Relaxed crystal structures

FeNi5P (P4/mmm), relaxed in r2SCAN:
{"group": "P4/mmm", "cell": {"a": 3.566, "c": 6.169}, "sites": [["Fe", "1a", 0, 0, 0], ["Ni", "1c", 0.5, 0.5, 0], ["Ni", "4i", 0, 0.5, 0.285], ["P", "1d", 0.5, 0.5, 0.5]]}
